Relaxed crystal structures

Rb2ZnGeTe4 (I-42m), relaxed in r2SCAN+rVV10:
{"group": "I-42m", "cell": {"a": 8.728, "c": 7.017}, "sites": [["Rb", "4c", 0, 0.5, 0], ["Zn", "2a", 0, 0, 0], ["Ge", "2b", 0, 0, 0.5], ["Te", "8i", 0.1613, 0.1613, 0.2589]]}
